Relaxed structures: Im-3m Na(100) on Pnma Pd3B(110)

5 cells of Na(100) on 2 of Pd3B(110), with [012] along [1-10]; the film is strained by +3.7% and +0.2% in the plane and −2.3% along its normal. The learned potential PET-MAD placed the film on the substrate, for up to three pairs of terminations. DFT then relaxed up to 6 Å on each side of the interface, with the rest of the substrate held and the rest of the film rigid, and the same atoms of each slab alone.

The interface (B24Na30Pd72), relaxed in r2SCAN+rVV10:
126
Lattice="0 9.3727 0 -9.7034 0 0 0 0 38.4" pbc="T T F"
Pd -8.718 3.731 7.431
Pd -3.866 3.731 7.431
B -7.557 2.156 7.775
B -2.706 2.156 7.775
Pd -8.088 6.48 7.888
Pd -3.236 6.48 7.888
Pd -8.091 0.136 8.002
Pd -3.239 0.136 8.002
Pd -5.655 8.049 8.027
Pd -0.803 8.049 8.027
Pd -5.601 1.644 8.134
Pd -0.749 1.644 8.134
B -5.12 6.129 8.536
B -0.269 6.129 8.536
Pd -6.324 4.351 8.554
Pd -1.472 4.351 8.554
B -9.364 0.459 9.696
B -4.513 0.459 9.696
Pd -8.148 2.288 9.72
Pd -3.296 2.288 9.72
Pd -8.903 4.946 10.082
Pd -4.051 4.946 10.082
Pd -6.413 6.507 10.231
Pd -1.562 6.507 10.231
Pd -8.826 7.854 10.227
Pd -3.974 7.854 10.227
Pd -6.477 0.032 10.387
Pd -1.625 0.032 10.387
B -6.919 4.48 10.663
B -2.067 4.48 10.663
Pd -5.715 2.717 10.871
Pd -0.864 2.717 10.871
Pd -8.849 0.675 11.827
Pd -3.997 0.675 11.827
B -7.59 8.278 11.957
B -2.739 8.278 11.957
Pd -8.044 3.393 12.301
Pd -3.193 3.393 12.301
Pd -5.698 4.93 12.438
Pd -0.847 4.93 12.438
Pd -8.124 6.258 12.449
Pd -3.272 6.258 12.449
Pd -5.614 7.816 12.612
Pd -0.762 7.816 12.612
B -5.167 2.894 12.94
B -0.315 2.894 12.94
Pd -6.431 1.124 13.072
Pd -1.579 1.124 13.072
Pd -8.124 8.466 14.037
Pd -3.272 8.466 14.037
B -9.388 6.696 14.169
B -4.537 6.696 14.169
Pd -8.941 1.774 14.496
Pd -4.09 1.774 14.496
Pd -6.446 3.318 14.66
Pd -1.584 3.326 14.661
Pd -8.872 4.651 14.673
Pd -4.016 4.652 14.665
Pd -6.515 6.216 14.804
Pd -1.658 6.212 14.815
B -6.983 1.275 15.159
B -2.12 1.299 15.171
Pd -5.687 8.899 15.295
Pd -0.846 8.897 15.289
Pd -3.977 6.847 16.249
Pd -8.849 6.867 16.235
B -7.605 5.079 16.362
B -2.75 5.077 16.389
Pd -3.208 0.152 16.739
Pd -8.062 0.167 16.759
Pd -5.732 1.714 16.881
Pd -0.845 1.704 16.889
Pd -3.268 3.047 16.878
Pd -8.145 3.068 16.915
Pd -5.63 4.621 17.008
Pd -0.79 4.628 17.051
Pd -6.391 7.265 17.418
B -5.193 9.101 17.415
B -0.342 9.081 17.379
Pd -1.577 7.277 17.46
B -4.597 3.434 18.496
Pd -8.217 5.303 18.489
B -9.356 3.48 18.642
Pd -3.373 5.211 18.552
Pd -9.012 7.92 18.963
Pd -4.089 7.912 19
Pd -4.113 1.49 19.083
Pd -1.653 0.125 19.153
Pd -8.891 1.535 19.198
Pd -6.482 3.085 19.241
Pd -1.582 3.063 19.221
Pd -6.521 9.348 19.163
B -7.069 7.295 19.341
B -2.072 7.479 19.43
Pd -5.822 5.756 19.764
Pd -1.026 5.788 19.825
Na -3.83 3.497 21.026
Na -8.299 4.615 21.143
Na -3.555 6.496 21.411
Na -6.979 1.503 21.537
Na -0.29 8.207 21.492
Na -3.693 0.224 21.613
Na -0.686 2.046 21.701
Na -6.731 7.572 21.973
Na -1.267 5.334 23.029
Na -5.723 4.347 23.285
Na -2.727 2.717 24.84
Na -6.464 1.017 24.924
Na -0.605 8.664 24.904
Na -4.341 6.979 24.959
Na -8.435 4.821 25.131
Na -3.54 0.153 26.954
Na -9.362 2.028 26.954
Na -5.481 3.903 26.954
Na -1.6 5.777 26.954
Na -7.422 7.652 26.954
Na -6.463 1.076 28.986
Na -2.582 2.95 28.986
Na -8.404 4.825 28.986
Na -4.523 6.699 28.986
Na -0.641 8.574 28.986
Na -3.552 0.143 31.027
Na -9.374 2.017 31.027
Na -5.493 3.892 31.027
Na -1.611 5.766 31.027
Na -7.434 7.641 31.027

The strained slab of Im-3m Na(100) alone (Na30), relaxed in r2SCAN+rVV10:
30
Lattice="0 9.3727 0 -9.7034 0 0 0 0 24" pbc="T T F"
Na -6.483 1.062 6.914
Na -2.61 2.949 6.905
Na -8.417 4.806 6.904
Na -4.537 6.695 6.915
Na -0.667 8.568 6.909
Na -3.576 0.135 8.992
Na -9.4 2.007 8.986
Na -5.511 3.882 8.988
Na -1.623 5.755 8.989
Na -7.455 7.625 8.986
Na -6.487 1.071 10.985
Na -2.605 2.941 10.992
Na -8.417 4.812 10.99
Na -4.542 6.69 10.988
Na -0.659 8.565 10.988
Na -3.568 0.129 13.024
Na -9.39 2.003 13.024
Na -5.509 3.878 13.024
Na -1.627 5.752 13.024
Na -7.449 7.627 13.024
Na -6.491 1.051 15.056
Na -2.61 2.926 15.056
Na -8.431 4.8 15.056
Na -4.55 6.675 15.056
Na -0.669 8.549 15.056
Na -3.58 0.118 17.096
Na -9.402 1.992 17.096
Na -5.52 3.867 17.096
Na -1.639 5.742 17.096
Na -7.461 7.616 17.096

The interface (B24Na30Pd72), relaxed in r2SCAN+rVV10:
126
Lattice="0 9.3727 0 -9.7034 0 0 0 0 38.4" pbc="T T F"
Pd -7.942 6.579 7.526
Pd -3.091 6.579 7.526
Pd -7.864 0.214 7.642
Pd -3.012 0.214 7.642
B -7.224 2.216 7.648
B -2.372 2.216 7.648
Pd -5.494 8.161 7.642
Pd -0.642 8.161 7.642
Pd -5.337 1.649 7.688
Pd -0.485 1.649 7.688
Pd -6.501 4.201 8.171
Pd -1.649 4.201 8.171
B -4.918 6.343 8.326
B -0.066 6.343 8.326
B -9.323 0.425 9.247
B -4.471 0.425 9.247
Pd -8.177 2.327 9.365
Pd -3.325 2.327 9.365
Pd -8.976 4.923 9.645
Pd -4.124 4.923 9.645
Pd -6.409 6.471 9.805
Pd -1.557 6.471 9.805
Pd -8.789 7.854 9.86
Pd -3.937 7.854 9.86
Pd -6.439 0.037 10.032
Pd -1.587 0.037 10.032
B -6.963 4.458 10.244
B -2.112 4.458 10.244
Pd -5.74 2.707 10.497
Pd -0.889 2.707 10.497
Pd -8.841 0.673 11.43
Pd -3.99 0.673 11.43
B -7.57 8.292 11.6
B -2.718 8.292 11.6
Pd -8.059 3.404 11.911
Pd -3.207 3.404 11.911
Pd -5.71 4.926 12.053
Pd -0.859 4.926 12.053
Pd -8.124 6.254 12.062
Pd -3.272 6.254 12.062
Pd -5.606 7.802 12.227
Pd -0.754 7.802 12.227
B -5.167 2.894 12.554
B -0.315 2.894 12.554
Pd -6.431 1.124 12.685
Pd -1.579 1.124 12.685
Pd -8.124 8.466 13.651
Pd -3.272 8.466 13.651
B -9.388 6.696 13.783
B -4.537 6.696 13.783
Pd -8.941 1.774 14.11
Pd -4.09 1.774 14.11
Pd -6.431 3.332 14.274
Pd -1.579 3.332 14.274
Pd -8.857 4.66 14.284
Pd -4.005 4.66 14.284
Pd -6.508 6.215 14.428
Pd -1.647 6.204 14.441
B -6.975 1.274 14.757
B -2.124 1.285 14.759
Pd -5.68 8.901 14.91
Pd -0.843 8.895 14.917
Pd -8.831 6.857 15.867
Pd -3.956 6.857 15.86
B -7.59 5.096 16.016
B -2.768 5.068 16.022
Pd -8.059 0.129 16.326
Pd -3.224 0.151 16.337
Pd -5.77 1.728 16.474
Pd -0.891 1.735 16.467
Pd -3.304 3.045 16.524
Pd -8.171 3.1 16.496
Pd -5.608 4.631 16.64
Pd -0.795 4.613 16.697
Pd -6.355 7.284 17.038
B -0.32 9.128 17.026
Pd -1.544 7.28 17.074
B -5.183 9.145 17.077
Pd -8.186 5.322 18.134
Pd -3.306 5.267 18.137
B -9.471 3.449 18.235
B -4.576 3.448 18.21
Pd -8.908 1.435 18.592
Pd -1.683 0.117 18.718
Pd -4.19 1.399 18.675
Pd -9.06 7.919 18.681
Pd -4.04 7.917 18.656
Pd -6.561 3.106 18.777
Pd -6.579 9.362 18.763
Pd -1.704 2.971 18.901
B -7.093 7.312 18.929
B -1.985 7.47 19.059
Pd -5.78 5.807 19.386
Pd -0.964 5.756 19.466
Pd -8.957 3.567 20.265
Pd -4.207 3.632 20.254
Na -8.155 6.081 21.034
Na -3.374 6.317 20.977
Na -9.449 0.399 21.06
Na -3.134 0.743 21.238
Na -6.459 1.9 21.153
Na -5.877 8.168 21.285
Na -1.722 3.601 21.658
Na -5.429 4.751 22.654
Na -0.925 6.923 22.654
Na -8.653 3.416 23.3
Na -3.916 7.92 24.634
Na -0.186 0.463 24.747
Na -5.581 1.933 24.651
Na -7.762 6.461 24.83
Na -2.192 4.255 24.943
Na -2.973 1.425 26.823
Na -8.795 3.299 26.823
Na -4.914 5.174 26.823
Na -1.033 7.048 26.823
Na -6.855 8.923 26.823
Na -0.074 0.472 28.855
Na -5.896 2.347 28.855
Na -2.015 4.221 28.855
Na -7.837 6.096 28.855
Na -3.956 7.971 28.855
Na -2.985 1.414 30.895
Na -8.807 3.288 30.895
Na -4.926 5.163 30.895
Na -1.044 7.037 30.895
Na -6.867 8.912 30.895

The interface (B24Na30Pd72), relaxed in r2SCAN+rVV10:
126
Lattice="0 9.3727 0 -9.7034 0 0 0 0 38.4" pbc="T T F"
Pd -5.588 5.835 7.324
Pd -0.736 5.835 7.324
Pd -8.718 3.805 8.105
Pd -3.866 3.805 8.105
B -7.47 2.295 8.523
B -2.619 2.295 8.523
Pd -7.963 6.585 8.539
Pd -3.112 6.585 8.539
Pd -7.986 0.211 8.662
Pd -3.134 0.211 8.662
Pd -5.558 8.193 8.739
Pd -0.706 8.193 8.739
Pd -5.531 1.657 8.797
Pd -0.68 1.657 8.797
B -5.024 6.204 9.236
B -0.172 6.204 9.236
Pd -6.363 4.216 9.351
Pd -1.512 4.216 9.351
B -9.356 0.403 10.296
B -4.504 0.403 10.296
Pd -8.183 2.269 10.428
Pd -3.331 2.269 10.428
Pd -8.905 4.964 10.756
Pd -4.053 4.964 10.756
Pd -6.384 6.506 10.887
Pd -1.532 6.506 10.887
Pd -8.787 7.838 10.921
Pd -3.935 7.838 10.921
Pd -6.462 0.042 11.097
Pd -1.61 0.042 11.097
B -6.927 4.495 11.399
B -2.075 4.495 11.399
Pd -5.728 2.695 11.594
Pd -0.876 2.695 11.594
Pd -8.851 0.653 12.513
Pd -3.999 0.653 12.513
B -7.582 8.286 12.659
B -2.731 8.286 12.659
Pd -8.039 3.372 12.974
Pd -3.188 3.372 12.974
Pd -5.698 4.93 13.138
Pd -0.847 4.93 13.138
Pd -8.124 6.258 13.148
Pd -3.272 6.258 13.148
Pd -5.614 7.816 13.312
Pd -0.762 7.816 13.312
B -5.167 2.894 13.639
B -0.315 2.894 13.639
Pd -6.431 1.124 13.771
Pd -1.579 1.124 13.771
Pd -8.124 8.466 14.736
Pd -3.272 8.466 14.736
B -9.388 6.696 14.868
B -4.537 6.696 14.868
Pd -8.948 1.768 15.194
Pd -4.109 1.763 15.204
Pd -6.444 3.322 15.367
Pd -1.605 3.319 15.356
Pd -8.869 4.644 15.365
Pd -4.025 4.642 15.374
Pd -6.499 6.19 15.512
Pd -1.662 6.196 15.492
B -2.161 1.251 15.842
B -6.979 1.282 15.857
Pd -5.705 8.88 15.988
Pd -0.848 8.893 15.983
Pd -8.812 6.839 16.932
Pd -3.99 6.847 16.945
B -7.559 5.079 17.112
B -2.729 5.054 17.065
Pd -8.081 0.148 17.416
Pd -3.272 0.151 17.464
Pd -0.906 1.717 17.533
Pd -5.713 1.694 17.581
Pd -8.134 3.075 17.602
Pd -3.313 3.066 17.63
Pd -0.734 4.615 17.735
Pd -5.586 4.612 17.79
Pd -1.529 7.233 18.044
Pd -6.436 7.246 18.137
B -5.29 9.099 18.108
B -0.379 9.135 18.123
B -9.497 3.377 19.179
Pd -3.225 5.325 19.237
B -4.542 3.406 19.347
Pd -8.026 5.311 19.302
B -2.549 7.329 19.725
Pd -9.132 7.926 19.672
Pd -4.399 7.968 19.741
Pd -9.094 1.433 19.758
Pd -1.823 9.305 19.824
Pd -6.693 0.058 19.87
Pd -6.535 2.963 19.865
Pd -1.727 2.99 19.878
Pd -4.17 1.492 19.985
B -7.239 7.381 19.974
Na -0.747 5.607 20.573
Na -5.569 5.489 20.807
Na -8.766 3.353 21.756
Na -8.817 0.015 22.182
Na -1.964 1.409 22.241
Na -3.037 4.262 22.227
Na -2.465 7.659 22.305
Na -5.367 8.672 22.339
Na -5.768 2.351 22.513
Na -8.045 6.416 22.653
Na -5.257 5.512 24.943
Na -9.289 3.523 25.06
Na -1.2 7.246 25.226
Na -3.409 1.615 25.253
Na -7.231 9.24 25.294
Na -0.424 0.74 27.083
Na -6.247 2.615 27.083
Na -2.365 4.489 27.083
Na -8.187 6.364 27.083
Na -4.306 8.238 27.083
Na -3.348 1.663 29.115
Na -9.169 3.537 29.115
Na -5.288 5.412 29.115
Na -1.407 7.286 29.115
Na -7.229 9.161 29.115
Na -0.436 0.729 31.155
Na -6.258 2.604 31.155
Na -2.377 4.478 31.155
Na -8.199 6.353 31.155
Na -4.318 8.227 31.155
